Relaxed structures from a DFT study of SiC adsorbed on Ni-terminated δ-Ni2Si(100) (axes b < a < c)

They can include metastable forms and reference structures, such as a clean host or a free molecule. Learned potentials proposed many of the starting structures, and made any amorphous part.

A slab (CNi48Si25), relaxed in rev-vdW-DF2 with the first 32 atoms held:
74
Lattice="10.2355 0 0 -0.551 10.2207 0 0 0 22.5" pbc="T T F"
Ni 0.311 1.679 6
Ni 7.85 4.234 6
Ni 5.154 6.789 6
Ni 2.457 9.344 6
Ni 4.737 0.949 6.646
Ni 2.041 3.504 6.646
Ni 9.58 6.059 6.646
Ni 6.883 8.614 6.646
Si 9.008 0.055 6.872
Si 6.311 2.61 6.872
Si 3.615 5.165 6.872
Si 0.918 7.72 6.872
Si 2.542 1.332 7.232
Si -0.155 3.887 7.232
Si 7.384 6.443 7.232
Si 4.687 8.998 7.232
Ni 8.507 2.226 7.459
Ni 5.81 4.782 7.459
Ni 3.114 7.337 7.459
Ni 0.417 9.892 7.459
Ni 6.777 0.401 8.104
Ni 4.081 2.956 8.104
Ni 1.384 5.511 8.104
Ni 8.923 8.067 8.104
Ni 0.762 2.154 8.508
Ni 8.3 4.709 8.508
Ni 5.604 7.264 8.508
Ni 2.907 9.819 8.508
Ni 9.268 0.329 9.154
Ni 6.571 2.884 9.154
Ni 3.874 5.439 9.154
Ni 1.178 7.994 9.154
Si 2.28 3.785 9.349
Si 7.151 8.869 9.349
Si 4.984 1.208 9.353
Si 9.839 6.333 9.372
Si 8.763 2.481 9.748
Si 6.05 5.051 9.748
Si 3.349 7.582 9.794
Si 0.649 10.14 9.794
Ni 2.786 1.591 9.939
Ni 4.932 9.255 9.939
Ni 0.081 4.141 9.968
Ni 7.624 6.691 9.967
Ni 1.798 5.974 10.542
Ni 9.363 8.505 10.542
Ni 7.306 0.789 10.573
Ni 4.439 3.505 10.573
Ni 7.911 4.298 11.008
Ni 2.51 9.4 11.042
Ni 0.283 1.709 11.074
Ni 5.186 6.763 11.074
Si 6.334 2.634 11.505
Ni 2.017 3.498 11.602
Ni 9.57 6.049 11.613
Ni 6.878 8.59 11.602
Ni 4.696 0.906 11.667
Si 2.441 1.346 12.244
Ni 3.073 7.32 12.234
Si 4.707 8.897 12.244
Ni 0.402 9.851 12.234
Si -0.171 3.884 12.319
Si 3.561 5.116 12.267
Si 7.381 6.426 12.319
Si 0.847 7.646 12.328
Si 8.411 10.219 12.267
Ni 8.448 2.251 12.385
Ni 5.838 4.724 12.386
Ni 1.368 5.481 12.928
Ni 8.893 8.048 12.928
Ni 6.698 0.373 12.966
Ni 4.056 2.875 12.966
C 5.553 1.81 13.238
Si 6.802 3.125 13.897

A slab (CNi48Si25), relaxed in rev-vdW-DF2 with the first 32 atoms held:
74
Lattice="10.2355 0 0 -0.551 10.2207 0 0 0 22.5" pbc="T T F"
Ni 0.311 1.679 6
Ni 7.85 4.234 6
Ni 5.154 6.789 6
Ni 2.457 9.344 6
Ni 4.737 0.949 6.646
Ni 2.041 3.504 6.646
Ni 9.58 6.059 6.646
Ni 6.883 8.614 6.646
Si 9.008 0.055 6.872
Si 6.311 2.61 6.872
Si 3.615 5.165 6.872
Si 0.918 7.72 6.872
Si 2.542 1.332 7.232
Si -0.155 3.887 7.232
Si 7.384 6.443 7.232
Si 4.687 8.998 7.232
Ni 8.507 2.226 7.459
Ni 5.81 4.782 7.459
Ni 3.114 7.337 7.459
Ni 0.417 9.892 7.459
Ni 6.777 0.401 8.104
Ni 4.081 2.956 8.104
Ni 1.384 5.511 8.104
Ni 8.923 8.067 8.104
Ni 0.762 2.154 8.508
Ni 8.3 4.709 8.508
Ni 5.604 7.264 8.508
Ni 2.907 9.819 8.508
Ni 9.268 0.329 9.154
Ni 6.571 2.884 9.154
Ni 3.874 5.439 9.154
Ni 1.178 7.994 9.154
Si 4.995 1.22 9.327
Si 9.838 6.332 9.338
Si 2.298 3.78 9.364
Si 7.144 8.886 9.364
Si 8.75 2.469 9.769
Si 6.04 5.037 9.769
Si 3.336 7.577 9.782
Si 0.645 10.126 9.782
Ni 2.787 1.582 9.922
Ni 0.081 4.134 9.946
Ni 7.618 6.691 9.946
Ni 4.924 9.256 9.922
Ni 1.805 5.949 10.542
Ni 9.338 8.511 10.542
Ni 7.211 0.852 10.562
Ni 4.508 3.414 10.562
Ni 0.385 1.715 11.017
Ni 5.186 6.864 11.017
Ni 2.495 9.384 11.044
Ni 7.887 4.273 11.074
Ni 4.729 0.939 11.575
Ni 2.024 3.47 11.608
Ni 9.575 6.053 11.566
Ni 6.85 8.596 11.608
Si 6.383 2.685 12.017
Si 2.494 1.304 12.246
Ni 8.569 2.164 12.198
Ni 5.744 4.841 12.198
Ni 3.089 7.293 12.227
Si 4.662 8.948 12.246
Ni 0.374 9.865 12.227
Si -0.171 3.897 12.278
Si 3.502 5.077 12.285
Si 7.395 6.428 12.277
Si 0.865 7.664 12.271
Si 8.375 10.159 12.285
Ni 1.329 5.494 12.924
Ni 8.908 8.01 12.924
Ni 6.707 0.352 12.972
Ni 4.035 2.884 12.97
C 5.573 1.831 13.453
Si 4.408 0.601 14.165

A slab (CNi48Si25), relaxed in rev-vdW-DF2 with the first 32 atoms held:
74
Lattice="10.2355 0 0 -0.551 10.2207 0 0 0 22.5" pbc="T T F"
Ni 0.311 1.679 6
Ni 7.85 4.234 6
Ni 5.154 6.789 6
Ni 2.457 9.344 6
Ni 4.737 0.949 6.646
Ni 2.041 3.504 6.646
Ni 9.58 6.059 6.646
Ni 6.883 8.614 6.646
Si 9.008 0.055 6.872
Si 6.311 2.61 6.872
Si 3.615 5.165 6.872
Si 0.918 7.72 6.872
Si 2.542 1.332 7.232
Si -0.155 3.887 7.232
Si 7.384 6.443 7.232
Si 4.687 8.998 7.232
Ni 8.507 2.226 7.459
Ni 5.81 4.782 7.459
Ni 3.114 7.337 7.459
Ni 0.417 9.892 7.459
Ni 6.777 0.401 8.104
Ni 4.081 2.956 8.104
Ni 1.384 5.511 8.104
Ni 8.923 8.067 8.104
Ni 0.762 2.154 8.508
Ni 8.3 4.709 8.508
Ni 5.604 7.264 8.508
Ni 2.907 9.819 8.508
Ni 9.268 0.329 9.154
Ni 6.571 2.884 9.154
Ni 3.874 5.439 9.154
Ni 1.178 7.994 9.154
Si 4.988 1.213 9.325
Si 2.287 3.78 9.338
Si 9.838 6.33 9.349
Si 7.145 8.875 9.338
Si 8.757 2.482 9.744
Si 6.052 5.037 9.764
Si 3.347 7.592 9.782
Si 0.663 10.136 9.783
Ni 2.786 1.587 9.938
Ni 0.072 4.14 9.948
Ni 4.935 9.259 9.931
Ni 7.621 6.684 9.953
Ni 4.479 3.467 10.541
Ni 1.794 5.979 10.538
Ni 9.366 8.488 10.531
Ni 7.259 0.86 10.56
Ni 5.184 6.799 11.038
Ni 0.283 1.701 11.054
Ni 7.855 4.204 11.069
Ni 2.531 9.413 11.051
Ni 4.752 0.951 11.58
Ni 1.988 3.459 11.561
Ni 9.538 6.011 11.585
Ni 6.85 8.583 11.574
Si 6.272 2.626 11.848
Si 3.499 5.118 12.143
Si 8.435 10.169 12.112
Ni 3.088 7.336 12.219
Ni 0.426 9.843 12.208
Si 2.521 1.319 12.273
Si -0.177 3.853 12.29
Si 7.359 6.412 12.295
Si 0.844 7.624 12.292
Si 4.7 8.988 12.266
Ni 5.736 4.792 12.4
Ni 8.535 2.157 12.513
Ni 4.014 2.962 12.919
Ni 1.343 5.46 12.895
Ni 8.888 8.024 12.885
Ni 6.824 0.389 12.979
C 7.038 2.136 13.619
Si 5.81 3.333 14.244

A slab (CNi48Si25), relaxed in rev-vdW-DF2 with the first 32 atoms held:
74
Lattice="10.2355 0 0 -0.551 10.2207 0 0 0 22.5" pbc="T T F"
Ni 0.311 1.679 6
Ni 7.85 4.234 6
Ni 5.154 6.789 6
Ni 2.457 9.344 6
Ni 4.737 0.949 6.646
Ni 2.041 3.504 6.646
Ni 9.58 6.059 6.646
Ni 6.883 8.614 6.646
Si 9.008 0.055 6.872
Si 6.311 2.61 6.872
Si 3.615 5.165 6.872
Si 0.918 7.72 6.872
Si 2.542 1.332 7.232
Si -0.155 3.887 7.232
Si 7.384 6.443 7.232
Si 4.687 8.998 7.232
Ni 8.507 2.226 7.459
Ni 5.81 4.782 7.459
Ni 3.114 7.337 7.459
Ni 0.417 9.892 7.459
Ni 6.777 0.401 8.104
Ni 4.081 2.956 8.104
Ni 1.384 5.511 8.104
Ni 8.923 8.067 8.104
Ni 0.762 2.154 8.508
Ni 8.3 4.709 8.508
Ni 5.604 7.264 8.508
Ni 2.907 9.819 8.508
Ni 9.268 0.329 9.154
Ni 6.571 2.884 9.154
Ni 3.874 5.439 9.154
Ni 1.178 7.994 9.154
Si 4.994 1.221 9.327
Si 7.145 8.886 9.341
Si 2.297 3.782 9.405
Si 9.843 6.325 9.359
Si 8.734 2.461 9.773
Si 6.041 5.017 9.785
Si 3.346 7.571 9.783
Si 0.646 10.131 9.78
Ni 2.78 1.588 9.939
Ni 7.62 6.691 9.918
Ni 4.918 9.237 9.916
Ni 0.088 4.132 9.979
Ni 7.176 0.814 10.515
Ni 9.35 8.505 10.542
Ni 4.468 3.423 10.584
Ni 1.819 5.96 10.552
Ni 0.349 1.715 11.004
Ni 5.218 6.828 11.035
Ni 2.5 9.39 11.028
Ni 7.895 4.275 11.054
Ni 4.739 0.925 11.553
Ni 9.599 6.029 11.595
Ni 6.878 8.589 11.573
Ni 1.988 3.454 11.687
Ni 8.44 2.13 12.155
Si 6.258 2.532 12.231
Ni 5.817 4.756 12.231
Si 3.612 5.13 12.214
Ni 3.126 7.351 12.211
Si 0.876 7.697 12.22
Ni 0.396 9.889 12.216
Si 2.574 1.272 12.26
Si 9.893 3.832 12.298
Si 7.403 6.426 12.253
Si 4.696 8.99 12.252
Si 8.397 10.181 12.3
Ni 6.745 0.355 12.905
Ni 8.91 8.027 12.902
Ni 4.088 2.866 12.971
Ni 1.49 5.611 12.96
C 0.939 3.869 13.541
Si 2.542 3.794 14.293

A slab (CNi48Si25), relaxed in rev-vdW-DF2 with the first 32 atoms held:
74
Lattice="10.2355 0 0 -0.551 10.2207 0 0 0 22.5" pbc="T T F"
Ni 0.311 1.679 6
Ni 7.85 4.234 6
Ni 5.154 6.789 6
Ni 2.457 9.344 6
Ni 4.737 0.949 6.646
Ni 2.041 3.504 6.646
Ni 9.58 6.059 6.646
Ni 6.883 8.614 6.646
Si 9.008 0.055 6.872
Si 6.311 2.61 6.872
Si 3.615 5.165 6.872
Si 0.918 7.72 6.872
Si 2.542 1.332 7.232
Si -0.155 3.887 7.232
Si 7.384 6.443 7.232
Si 4.687 8.998 7.232
Ni 8.507 2.226 7.459
Ni 5.81 4.782 7.459
Ni 3.114 7.337 7.459
Ni 0.417 9.892 7.459
Ni 6.777 0.401 8.104
Ni 4.081 2.956 8.104
Ni 1.384 5.511 8.104
Ni 8.923 8.067 8.104
Ni 0.762 2.154 8.508
Ni 8.3 4.709 8.508
Ni 5.604 7.264 8.508
Ni 2.907 9.819 8.508
Ni 9.268 0.329 9.154
Ni 6.571 2.884 9.154
Ni 3.874 5.439 9.154
Ni 1.178 7.994 9.154
Si 4.978 1.231 9.349
Si 9.848 6.314 9.349
Si 7.118 8.862 9.282
Si 2.308 3.785 9.372
Si 8.757 2.499 9.739
Si 0.675 10.157 9.739
Si 6.049 5.018 9.794
Si 3.337 7.588 9.794
Ni 7.63 6.685 9.925
Ni 4.916 9.256 9.925
Ni 2.778 1.593 9.967
Ni 0.093 4.137 9.967
Ni 7.145 0.969 10.549
Ni 4.509 3.408 10.55
Ni 1.812 5.964 10.55
Ni 9.47 8.465 10.548
Ni 5.16 6.795 11.042
Ni 0.352 1.722 11.07
Ni 7.901 4.213 11.08
Ni 2.434 9.394 11.08
Ni 6.79 8.516 11.53
Ni 4.76 0.922 11.608
Ni 2.048 3.511 11.609
Ni 9.552 6.08 11.608
Si 8.34 10.152 11.55
Ni 5.796 4.747 12.244
Ni 3.08 7.32 12.244
Si 2.598 1.343 12.303
Si 6.274 2.533 12.288
Si -0.147 3.945 12.303
Si 3.567 5.114 12.313
Si 7.376 6.398 12.256
Si 0.843 7.678 12.287
Si 4.643 8.987 12.256
Ni 8.556 2.229 12.426
Ni 0.416 9.941 12.425
Ni 6.874 0.295 12.918
C 9.929 1.026 12.864
Ni 4.089 2.941 12.932
Ni 1.368 5.519 12.932
Ni 8.811 8.157 12.918
Si 8.363 10.176 14.054
